Relaxed structures from a DFT study of Sb on Ga's site at the intrinsic stacking fault on (111) in GaN (F-43m)

They can include metastable forms and reference structures, such as a clean host or a free molecule. Learned potentials proposed many of the starting structures, and made any amorphous part.

A guest at one site (Ga95N96Sb), relaxed in r2SCAN:
192
Lattice="9.543 -5.5097 0 0 11.0193 0 0 0 20.7713" pbc="T T T"
Ga 3.163 -0.023 0.019
Ga 6.331 0.022 0.003
Ga 9.54 0.007 -0.001
Ga 1.561 2.753 0.019
Ga 4.767 2.753 0.002
Ga 3.183 5.473 0.003
Ga 4.775 8.26 -0.001
Sb 9.299 5.37 0.104
N 7.974 -2.738 1.949
N 1.615 8.277 1.949
N 4.791 -2.747 1.95
N 3.212 0.006 1.962
N 6.377 0.015 1.953
N 1.61 2.78 1.962
N 4.787 2.765 1.953
N 7.975 2.762 1.955
N 0.016 5.524 1.95
N 3.201 5.517 1.953
N 6.379 5.527 1.955
N 0.108 0.063 2.238
Ga 6.382 -3.66 2.603
Ga 4.801 -0.913 2.605
Ga 7.968 -0.896 2.604
Ga 3.198 1.847 2.605
Ga 6.38 1.85 2.605
Ga 1.609 4.616 2.605
Ga 4.791 4.602 2.605
Ga 7.971 4.604 2.629
Ga 0.02 7.359 2.603
Ga 3.207 7.351 2.604
Ga 1.672 -0.927 2.686
Ga 0.032 1.913 2.686
N 6.381 -3.664 4.553
N 1.634 -0.929 4.619
N 4.792 -0.914 4.555
N 7.967 -0.9 4.554
N 3.19 1.843 4.553
N 6.371 1.847 4.554
N 0.012 1.881 4.619
N 1.604 4.609 4.555
N 4.784 4.596 4.554
N 7.958 4.596 4.579
N 0.016 7.36 4.553
N 3.203 7.352 4.554
Ga 7.967 -4.581 5.214
Ga 3.218 -1.842 5.232
Ga 6.383 -1.828 5.202
Ga 1.603 0.927 5.216
Ga 4.783 0.925 5.199
Ga 7.965 0.935 5.199
Ga 0.013 3.71 5.232
Ga 3.191 3.682 5.199
Ga 6.37 3.679 5.211
Ga 1.607 6.444 5.202
Ga 4.791 6.432 5.199
Ga 0.015 9.192 5.214
N 6.374 -1.831 7.15
N 4.779 0.923 7.147
N 7.96 0.928 7.148
N 3.188 3.679 7.147
N 1.6 6.438 7.15
N 4.783 6.432 7.148
N 7.959 -4.586 7.161
N 3.202 -1.836 7.172
N 1.601 0.926 7.162
N 0.009 3.693 7.172
N 6.366 3.676 7.157
N 0.007 9.188 7.161
Ga 4.789 -2.755 7.805
Ga 7.962 -2.748 7.801
Ga 0.008 0.006 7.803
Ga 3.191 0.005 7.802
Ga 6.37 0.006 7.795
Ga 1.599 2.763 7.802
Ga 4.775 2.758 7.797
Ga 7.957 2.762 7.801
Ga 0.008 5.527 7.805
Ga 3.19 5.516 7.795
Ga 6.369 5.512 7.801
Ga 1.6 8.271 7.801
N 4.777 -2.754 9.748
N 7.954 -2.752 9.745
N 0.002 0.003 9.747
N 3.185 0.004 9.746
N 6.364 0.003 9.741
N 1.595 2.758 9.746
N 4.772 2.756 9.743
N 7.952 2.757 9.746
N 0.002 5.516 9.748
N 3.183 5.512 9.741
N 6.363 5.51 9.746
N 1.592 8.267 9.745
Ga 7.953 -4.59 10.387
Ga 3.183 -1.834 10.383
Ga 6.365 -1.833 10.388
Ga 1.593 0.921 10.387
Ga 4.774 0.921 10.389
Ga 7.952 0.921 10.389
Ga 0.002 3.675 10.383
Ga 3.184 3.676 10.389
Ga 6.361 3.673 10.388
Ga 1.594 6.43 10.388
Ga 4.773 6.428 10.389
Ga 0 9.184 10.387
N 6.357 -1.836 12.333
N 9.54 -1.843 12.327
N 1.586 0.917 12.332
N 4.769 0.918 12.335
N 7.948 0.915 12.333
N 3.179 3.673 12.335
N 6.354 3.67 12.334
N 9.536 3.67 12.332
N 1.587 6.425 12.333
N 4.765 6.427 12.333
N 7.946 6.425 12.332
N 3.172 9.185 12.327
Ga 7.947 -2.757 12.969
Ga 3.177 0.001 12.972
Ga 6.358 -0.001 12.979
Ga 9.539 -0.009 12.966
Ga 1.588 2.753 12.972
Ga 4.765 2.753 12.983
Ga 7.944 2.752 12.972
Ga 3.177 5.509 12.979
Ga 6.354 5.506 12.972
Ga 9.537 5.507 12.969
Ga 1.585 8.263 12.969
Ga 4.76 8.267 12.966
N 7.939 -2.762 14.916
N 3.173 0 14.919
N 6.353 -0.005 14.928
N 9.533 -0.024 14.908
N 1.585 2.75 14.919
N 4.758 2.748 14.935
N 7.939 2.747 14.919
N 3.171 5.506 14.928
N 6.347 5.503 14.919
N 9.532 5.505 14.917
N 1.576 8.258 14.916
N 4.745 8.27 14.908
Ga 9.529 1.809 15.537
Ga 6.331 7.35 15.538
Ga 9.536 -3.675 15.552
Ga 4.758 -0.92 15.569
Ga 7.942 -0.929 15.569
Ga 3.166 1.829 15.579
Ga 6.351 1.83 15.576
Ga 1.582 4.583 15.569
Ga 4.759 4.587 15.576
Ga 7.939 4.585 15.558
Ga 3.165 7.344 15.569
Ga 1.584 10.098 15.552
N 9.532 -3.673 17.499
N 4.752 -0.917 17.518
N 7.936 -0.935 17.52
N 3.149 1.819 17.538
N 6.345 1.829 17.527
N 9.524 1.781 17.469
N 1.581 4.576 17.518
N 4.755 4.583 17.527
N 7.946 4.589 17.513
N 3.157 7.342 17.52
N 6.303 7.36 17.469
N 1.584 10.093 17.499
Ga 7.904 -4.555 18.076
Ga 0.006 9.124 18.076
Ga 6.338 -1.839 18.164
Ga 9.531 -1.842 18.166
Ga 1.55 0.896 18.162
Ga 4.75 0.913 18.175
Ga 7.936 0.902 18.166
Ga 3.165 3.659 18.175
Ga 6.352 3.669 18.167
Ga 1.575 6.411 18.164
Ga 4.748 6.424 18.166
Ga 3.169 9.177 18.166
N 7.791 -4.398 19.975
N 0.086 8.948 19.975
N 3.189 -1.842 20.118
N 6.32 -1.79 20.116
N 9.541 -1.825 20.118
N 4.73 0.923 20.126
N 7.933 0.901 20.12
N 3.163 3.637 20.126
N 6.357 3.672 20.114
N 1.609 6.37 20.116
N 4.746 6.421 20.12
N 1.502 0.868 20.156
Ga 7.918 -2.661 20.76
Ga 7.953 2.738 20.763
Ga 6.347 5.521 20.763
Ga 1.654 8.19 20.76

A guest at one site (Ga95N96Sb), relaxed in r2SCAN:
192
Lattice="9.543 -5.5097 0 0 11.0193 0 0 0 20.7713" pbc="T T T"
Ga 6.399 0.019 0.001
Ga 7.943 2.784 0.017
Ga 0.003 5.517 0
Ga 3.15 5.528 0.001
Ga 1.605 8.294 0.018
Sb 0.003 0.284 0.103
N 3.186 -0.025 1.948
N 4.771 2.736 1.949
N 6.362 5.485 1.948
N 4.778 8.246 1.949
N 7.949 -2.776 1.954
N 6.369 -0.018 1.952
N 1.599 2.734 1.953
N 7.944 2.727 1.961
N 0.003 5.493 1.951
N 3.179 5.491 1.952
N 1.604 8.237 1.961
N 0.003 10.897 2.236
Ga 4.784 -0.94 2.602
Ga 7.957 -0.938 2.603
Ga 0.003 1.816 2.627
Ga 3.183 1.815 2.602
Ga 6.354 1.81 2.604
Ga 1.591 4.572 2.603
Ga 4.764 4.569 2.603
Ga 0.003 7.329 2.603
Ga 3.195 7.32 2.604
Ga 6.365 7.325 2.602
Ga 7.906 4.527 2.684
Ga 1.642 10.037 2.684
N 4.781 -0.938 4.552
N 7.958 -0.929 4.552
N 0.003 1.832 4.578
N 3.181 1.818 4.551
N 6.357 1.819 4.554
N 1.59 4.58 4.552
N 4.767 4.572 4.552
N 7.923 4.561 4.618
N 0.003 7.337 4.551
N 3.191 7.328 4.554
N 6.367 7.327 4.551
N 1.625 10.071 4.618
Ga 6.372 -1.853 5.197
Ga 1.594 0.903 5.213
Ga 4.77 0.898 5.2
Ga 7.954 0.908 5.197
Ga 6.34 3.646 5.23
Ga 0.003 3.666 5.209
Ga 3.176 3.656 5.197
Ga 1.595 6.417 5.197
Ga 4.778 6.408 5.2
Ga 7.954 6.413 5.213
Ga 0.003 9.17 5.214
Ga 3.208 9.155 5.23
N 6.368 -1.846 7.147
N 4.772 0.907 7.148
N 7.954 0.912 7.145
N 3.18 3.664 7.147
N 1.594 6.421 7.145
N 4.777 6.417 7.148
N 1.594 0.912 7.159
N 0.003 3.67 7.155
N 6.353 3.657 7.17
N 7.955 6.421 7.159
N 0.003 9.172 7.161
N 3.195 9.167 7.17
Ga 7.958 -2.76 7.799
Ga 3.184 -0.01 7.8
Ga 6.365 -0.008 7.793
Ga 1.591 2.749 7.799
Ga 4.765 2.742 7.804
Ga 7.954 2.746 7.8
Ga 0.003 5.507 7.796
Ga 3.184 5.502 7.793
Ga 6.365 5.5 7.8
Ga 1.595 8.255 7.8
Ga 4.784 8.251 7.804
Ga 0.003 11.012 7.801
N 4.778 -2.758 9.747
N 7.956 -2.754 9.744
N 0.003 -0.001 9.745
N 3.184 0 9.744
N 6.365 -0.001 9.739
N 1.592 2.756 9.744
N 4.771 2.752 9.747
N 7.956 2.752 9.744
N 0.003 5.511 9.741
N 3.183 5.509 9.739
N 6.365 5.509 9.744
N 1.593 8.261 9.744
Ga 7.955 -4.59 10.385
Ga 3.183 -1.838 10.382
Ga 6.366 -1.835 10.387
Ga 1.593 0.92 10.385
Ga 4.775 0.916 10.387
Ga 7.955 0.917 10.387
Ga 0.003 3.676 10.386
Ga 3.182 3.674 10.387
Ga 6.365 3.672 10.382
Ga 1.593 6.426 10.387
Ga 4.773 6.426 10.387
Ga 0.003 9.182 10.385
N 7.955 -4.582 12.33
N 3.178 -1.828 12.325
N 6.363 -1.829 12.332
N 1.593 0.928 12.33
N 4.776 0.925 12.331
N 7.955 0.922 12.334
N 0.003 3.684 12.332
N 3.185 3.681 12.332
N 6.37 3.681 12.325
N 1.593 6.432 12.334
N 4.772 6.434 12.331
N 0.003 9.189 12.331
Ga 4.767 -2.744 12.964
Ga 7.956 -2.744 12.97
Ga 0.003 0.009 12.968
Ga 3.184 0.008 12.968
Ga 6.364 0.007 12.978
Ga 1.593 2.765 12.97
Ga 4.781 2.765 12.964
Ga 7.957 2.76 12.97
Ga 0.003 5.518 12.982
Ga 3.184 5.516 12.978
Ga 6.365 5.517 12.968
Ga 1.592 8.27 12.97
N 4.757 -2.732 14.906
N 7.954 -2.737 14.918
N 0.003 0.014 14.916
N 3.183 0.018 14.914
N 6.364 0.013 14.926
N 1.594 2.773 14.918
N 4.791 2.778 14.906
N 7.958 2.764 14.917
N 0.003 5.527 14.934
N 3.185 5.522 14.926
N 6.366 5.527 14.914
N 1.59 8.274 14.917
Ga 6.347 -3.646 15.536
Ga 3.202 1.864 15.536
Ga 1.594 -0.909 15.55
Ga 4.769 -0.901 15.568
Ga 7.954 -0.903 15.575
Ga 0.003 1.853 15.557
Ga 6.369 1.851 15.568
Ga 1.595 4.607 15.575
Ga 4.78 4.609 15.568
Ga 7.955 4.601 15.55
Ga 0.003 7.365 15.578
Ga 3.18 7.36 15.568
N 6.325 -3.627 17.468
N 1.598 -0.906 17.498
N 4.767 -0.894 17.518
N 7.956 -0.898 17.525
N 0.003 1.845 17.511
N 3.224 1.883 17.468
N 6.375 1.855 17.516
N 1.593 4.612 17.525
N 4.781 4.616 17.518
N 7.95 4.603 17.498
N 0.003 7.385 17.536
N 3.174 7.365 17.516
Ga 1.648 0.945 18.075
Ga 7.901 6.454 18.075
Ga 3.184 -1.821 18.164
Ga 6.358 -1.812 18.165
Ga 4.783 0.943 18.163
Ga 7.961 0.941 18.174
Ga 0.003 3.686 18.166
Ga 3.191 3.698 18.164
Ga 6.365 3.689 18.164
Ga 1.588 6.451 18.174
Ga 4.766 6.452 18.163
Ga 0.003 9.231 18.16
N 1.84 0.964 19.974
N 7.708 6.473 19.974
N 3.194 -1.839 20.117
N 6.359 -1.808 20.118
N 4.834 0.934 20.114
N 7.979 0.954 20.125
N 0.003 3.68 20.113
N 3.19 3.701 20.118
N 6.355 3.671 20.117
N 4.714 6.443 20.114
N 1.569 6.464 20.125
N 0.003 9.287 20.154
Ga 4.781 -2.754 20.769
Ga 7.939 -2.745 20.761
Ga 3.281 -0.015 20.758
Ga 1.61 2.765 20.761
Ga 4.768 2.756 20.769
Ga 6.268 5.495 20.758

A guest at one site (Ga95N96Sb), relaxed in r2SCAN:
192
Lattice="9.543 -5.5097 0 0 11.0193 0 0 0 20.7713" pbc="T T T"
Ga 4.775 -2.758 0.003
Ga 7.981 -2.758 0.02
Ga 6.359 -0.038 0.004
Ga 4.767 2.749 0
Ga 0.002 5.515 0
Ga 3.211 5.53 0.004
Ga 6.379 5.485 0.02
Sb 0.244 -0.141 0.106
N 4.754 -2.746 1.954
N 7.932 -2.731 1.963
N 3.163 0.016 1.956
N 6.341 0.006 1.954
N 9.526 0.013 1.951
N 1.567 2.77 1.95
N 4.751 2.762 1.951
N 7.927 2.766 1.95
N 3.165 5.524 1.954
N 6.33 5.515 1.963
N 1.567 8.271 1.956
N 9.434 -5.447 2.239
Ga 6.344 -3.664 2.606
Ga 1.57 -0.907 2.63
Ga 4.751 -0.909 2.606
Ga 7.933 -0.895 2.606
Ga 3.159 1.848 2.604
Ga 6.335 1.84 2.605
Ga 9.522 1.848 2.604
Ga 1.574 4.612 2.605
Ga 4.741 4.596 2.606
Ga 3.162 7.359 2.606
Ga 9.509 -3.598 2.687
Ga 7.87 4.582 2.687
N 6.351 -3.668 4.554
N 9.53 -3.63 4.62
N 1.584 -0.915 4.58
N 4.758 -0.915 4.555
N 7.938 -0.902 4.556
N 3.161 1.845 4.554
N 6.339 1.841 4.555
N 9.525 1.849 4.554
N 1.574 4.608 4.555
N 4.75 4.595 4.556
N 7.908 4.579 4.62
N 3.17 7.355 4.555
Ga 7.939 -4.584 5.217
Ga 3.172 -1.832 5.212
Ga 6.351 -1.829 5.2
Ga 9.529 -1.801 5.233
Ga 1.575 0.927 5.215
Ga 4.75 0.921 5.2
Ga 7.934 0.933 5.203
Ga 3.159 3.68 5.203
Ga 6.323 3.666 5.232
Ga 9.527 3.681 5.215
Ga 1.577 6.444 5.2
Ga 4.759 6.433 5.2
N 6.354 -1.832 7.148
N 4.759 0.921 7.149
N 1.581 6.436 7.149
N 4.763 6.431 7.148
N 7.941 -4.585 7.163
N 3.176 -1.834 7.158
N 9.532 -1.818 7.173
N 1.582 0.923 7.162
N 7.941 0.927 7.151
N 3.167 3.677 7.151
N 6.34 3.672 7.173
N 9.534 3.677 7.162
Ga 9.534 -5.505 7.804
Ga 4.766 -2.753 7.798
Ga 7.943 -2.748 7.803
Ga 3.173 0.001 7.802
Ga 6.352 0.005 7.795
Ga 9.534 0.016 7.806
Ga 1.579 2.761 7.802
Ga 4.753 2.754 7.806
Ga 7.941 2.76 7.802
Ga 3.171 5.515 7.795
Ga 6.351 5.513 7.803
Ga 1.584 8.27 7.802
N 9.54 -5.508 9.748
N 4.77 -2.755 9.744
N 7.947 -2.753 9.747
N 3.179 -0.001 9.747
N 6.358 0.001 9.742
N 9.54 0.005 9.749
N 1.588 2.756 9.746
N 4.765 2.754 9.749
N 7.949 2.756 9.746
N 3.178 5.511 9.742
N 6.357 5.512 9.747
N 1.589 8.265 9.747
Ga 7.949 -4.59 10.388
Ga 3.181 -1.837 10.389
Ga 6.358 -1.835 10.39
Ga 9.539 -1.836 10.384
Ga 1.589 0.918 10.388
Ga 4.769 0.917 10.39
Ga 7.947 0.919 10.389
Ga 3.177 3.676 10.389
Ga 6.359 3.675 10.384
Ga 9.541 3.673 10.388
Ga 1.59 6.429 10.39
Ga 4.767 6.429 10.39
N 7.956 -4.594 12.333
N 3.188 -1.841 12.334
N 6.363 -1.838 12.336
N 1.596 0.914 12.333
N 4.777 0.916 12.334
N 7.954 0.914 12.334
N 0.002 3.665 12.328
N 3.185 3.672 12.334
N 6.369 3.674 12.328
N 1.594 6.423 12.334
N 4.772 6.427 12.336
N 0.006 9.179 12.333
Ga 4.776 -2.758 12.984
Ga 7.954 -2.758 12.973
Ga 0.005 -0.004 12.97
Ga 3.187 -0.005 12.973
Ga 6.365 -0.002 12.98
Ga 1.594 2.752 12.97
Ga 4.782 2.756 12.966
Ga 7.957 2.752 12.97
Ga 0.003 5.499 12.966
Ga 3.184 5.507 12.98
Ga 6.365 5.509 12.973
Ga 1.597 8.26 12.973
N 4.784 -2.763 14.936
N 7.957 -2.762 14.92
N 0.01 -0.006 14.918
N 3.195 -0.008 14.92
N 6.371 -0.005 14.929
N 1.603 2.746 14.917
N 7.966 2.747 14.917
N 4.797 2.759 14.909
N 0.009 5.484 14.909
N 3.189 5.503 14.929
N 6.369 5.508 14.92
N 1.603 8.255 14.92
Ga 3.211 1.839 15.538
Ga 0.012 7.318 15.538
Ga 6.376 -3.682 15.58
Ga 1.603 -0.926 15.559
Ga 4.783 -0.924 15.577
Ga 7.96 -0.928 15.57
Ga 0.006 1.833 15.553
Ga 6.377 1.833 15.57
Ga 1.6 4.579 15.57
Ga 4.783 4.589 15.57
Ga 7.958 4.587 15.553
Ga 3.191 7.338 15.577
N 6.393 -3.692 17.539
N 1.596 -0.922 17.514
N 4.786 -0.928 17.528
N 7.961 -0.935 17.518
N 0.01 1.835 17.5
N 3.238 1.849 17.47
N 6.384 1.831 17.521
N 1.606 4.574 17.521
N 4.79 4.592 17.518
N 7.958 4.582 17.5
N 0.017 7.289 17.47
N 3.197 7.337 17.528
Ga 1.638 0.953 18.077
Ga 9.536 3.613 18.077
Ga 7.992 -4.615 18.163
Ga 6.377 -1.852 18.176
Ga 3.19 -1.842 18.168
Ga 4.794 0.913 18.167
Ga 7.967 0.899 18.165
Ga 0.011 3.666 18.167
Ga 3.204 3.669 18.165
Ga 6.373 3.666 18.167
Ga 1.606 6.41 18.167
Ga 4.792 6.422 18.176
N 1.751 1.11 19.976
N 9.456 3.437 19.976
N 6.379 -1.874 20.127
N 3.185 -1.839 20.115
N 4.796 0.91 20.121
N 7.933 0.86 20.117
N 0.001 3.684 20.119
N 3.222 3.718 20.117
N 6.353 3.666 20.119
N 1.609 6.409 20.121
N 4.812 6.431 20.127
N 8.04 -4.643 20.157
Ga 3.195 0.01 20.764
Ga 7.888 2.679 20.761
Ga 1.624 2.847 20.761
Ga 1.588 8.246 20.764

A guest at one site (Ga95N96Sb), relaxed in r2SCAN:
192
Lattice="9.543 -5.5097 0 0 11.0193 0 0 0 20.7713" pbc="T T T"
Ga 4.769 -2.752 0.002
Ga 7.902 -2.674 0.024
Ga 3.279 0.005 0.024
Ga 6.364 0 0.008
Ga 7.91 2.67 0.024
Ga 1.644 2.836 0.024
Ga 4.777 2.757 0.002
Ga 0.002 5.505 0.002
Ga 3.182 5.51 0.008
Ga 6.267 5.515 0.024
Ga 1.636 8.179 0.024
N 0.001 0 1.848
N 4.775 -2.756 1.957
N 7.948 -2.738 1.967
N 3.2 -0.002 1.967
N 6.364 0 1.963
N 7.943 2.741 1.967
N 1.599 2.771 1.967
N 4.771 2.754 1.957
N 0.002 5.512 1.957
N 3.183 5.51 1.963
N 6.346 5.507 1.967
N 1.603 8.251 1.967
Ga 6.362 -3.672 2.604
Ga 1.605 -0.926 2.57
Ga 4.783 -0.925 2.617
Ga 7.955 -0.906 2.617
Ga 3.184 1.838 2.604
Ga 6.353 1.832 2.617
Ga 0.002 1.852 2.57
Ga 1.591 4.603 2.617
Ga 4.763 4.585 2.617
Ga 7.941 4.584 2.57
Ga 0.002 7.344 2.604
Ga 3.193 7.341 2.617
N 1.585 -0.914 4.523
N 0.002 1.829 4.523
N 7.961 4.596 4.523
N 6.362 -3.672 4.553
N 4.774 -0.919 4.561
N 7.954 -0.917 4.561
N 3.184 1.837 4.553
N 6.362 1.836 4.561
N 1.592 4.593 4.561
N 4.772 4.591 4.561
N 0.002 7.345 4.553
N 3.184 7.346 4.561
Ga 7.955 -4.592 5.187
Ga 3.177 -1.833 5.194
Ga 6.364 -1.838 5.205
Ga 1.591 0.918 5.187
Ga 4.772 0.919 5.205
Ga 7.955 0.92 5.205
Ga 0.002 3.667 5.194
Ga 3.182 3.672 5.205
Ga 6.369 3.676 5.194
Ga 1.591 6.429 5.205
Ga 4.774 6.428 5.205
Ga 0.002 9.184 5.187
N 7.955 -4.592 7.136
N 3.178 -1.834 7.142
N 1.591 0.918 7.136
N 0.002 3.668 7.142
N 6.368 3.676 7.142
N 0.002 9.184 7.136
N 6.363 -1.837 7.15
N 4.773 0.919 7.15
N 7.955 0.918 7.15
N 3.183 3.673 7.15
N 1.591 6.428 7.15
N 4.773 6.429 7.15
Ga 4.77 -2.753 7.795
Ga 7.954 -2.757 7.794
Ga 0.002 0 7.79
Ga 3.181 0.002 7.794
Ga 6.364 0 7.798
Ga 1.592 2.752 7.794
Ga 4.776 2.757 7.795
Ga 7.957 2.756 7.794
Ga 0.002 5.506 7.795
Ga 3.183 5.51 7.798
Ga 6.366 5.512 7.794
Ga 1.59 8.266 7.794
N 4.771 -2.754 9.74
N 7.954 -2.756 9.739
N 0.002 0 9.736
N 3.182 0.001 9.739
N 6.364 0 9.742
N 1.592 2.754 9.739
N 4.775 2.756 9.74
N 7.955 2.755 9.739
N 0.002 5.508 9.74
N 3.183 5.51 9.742
N 6.365 5.511 9.739
N 1.591 8.265 9.739
Ga 7.955 -4.592 10.387
Ga 3.181 -1.835 10.386
Ga 6.363 -1.837 10.387
Ga 1.591 0.918 10.387
Ga 4.773 0.919 10.387
Ga 7.954 0.918 10.387
Ga 0.002 3.672 10.386
Ga 3.183 3.673 10.387
Ga 6.365 3.674 10.386
Ga 1.592 6.428 10.387
Ga 4.773 6.429 10.387
Ga 0.002 9.184 10.387
N 7.955 -4.592 12.333
N 3.181 -1.835 12.331
N 6.363 -1.836 12.334
N 1.591 0.918 12.333
N 4.773 0.919 12.334
N 7.954 0.918 12.334
N 0.002 3.672 12.331
N 3.183 3.673 12.334
N 6.365 3.674 12.331
N 1.592 6.428 12.334
N 4.773 6.428 12.334
N 0.002 9.184 12.333
Ga 4.771 -2.753 12.977
Ga 7.954 -2.755 12.978
Ga 0.002 0 12.983
Ga 3.182 0 12.978
Ga 6.364 0 12.981
Ga 1.592 2.754 12.978
Ga 4.775 2.756 12.977
Ga 7.955 2.756 12.978
Ga 0.002 5.507 12.977
Ga 3.183 5.51 12.981
Ga 6.364 5.51 12.978
Ga 1.592 8.265 12.978
N 4.767 -2.751 14.923
N 7.953 -2.756 14.925
N 0.002 0 14.933
N 3.182 0.002 14.925
N 6.364 0 14.93
N 1.593 2.753 14.925
N 4.779 2.759 14.923
N 7.956 2.755 14.925
N 0.002 5.503 14.923
N 3.183 5.51 14.93
N 6.365 5.512 14.925
N 1.59 8.265 14.925
Ga 6.357 -3.669 15.567
Ga 1.594 -0.919 15.578
Ga 4.77 -0.916 15.576
Ga 7.954 -0.922 15.576
Ga 0.002 1.839 15.578
Ga 3.189 1.84 15.567
Ga 6.367 1.839 15.576
Ga 1.592 4.588 15.576
Ga 4.777 4.593 15.576
Ga 7.952 4.591 15.578
Ga 0.002 7.339 15.567
Ga 3.179 7.349 15.576
N 6.347 -3.663 17.509
N 1.599 -0.922 17.53
N 4.768 -0.913 17.525
N 7.953 -0.925 17.525
N 0.002 1.845 17.53
N 3.199 1.846 17.509
N 6.371 1.839 17.525
N 1.594 4.584 17.525
N 4.779 4.597 17.525
N 7.947 4.588 17.53
N 0.002 7.328 17.509
N 3.176 7.349 17.525
Ga 7.934 -4.579 18.167
Ga 3.183 -1.837 18.178
Ga 6.355 -1.832 18.17
Ga 1.613 0.93 18.167
Ga 4.781 0.923 18.17
Ga 7.954 0.909 18.17
Ga 0.002 3.674 18.178
Ga 3.191 3.678 18.17
Ga 6.363 3.673 18.178
Ga 1.592 6.419 18.17
Ga 4.765 6.433 18.17
Ga 0.002 9.159 18.167
N 7.704 -4.446 20.137
N 3.173 -1.831 20.137
N 6.322 -1.8 20.119
N 4.825 0.936 20.119
N 7.943 0.864 20.119
N 1.842 1.063 20.137
N 0.002 3.663 20.137
N 3.224 3.71 20.119
N 6.373 3.679 20.137
N 1.603 6.374 20.119
N 4.721 6.446 20.119
N 0.002 8.894 20.137
Sb 0.001 0 20.462
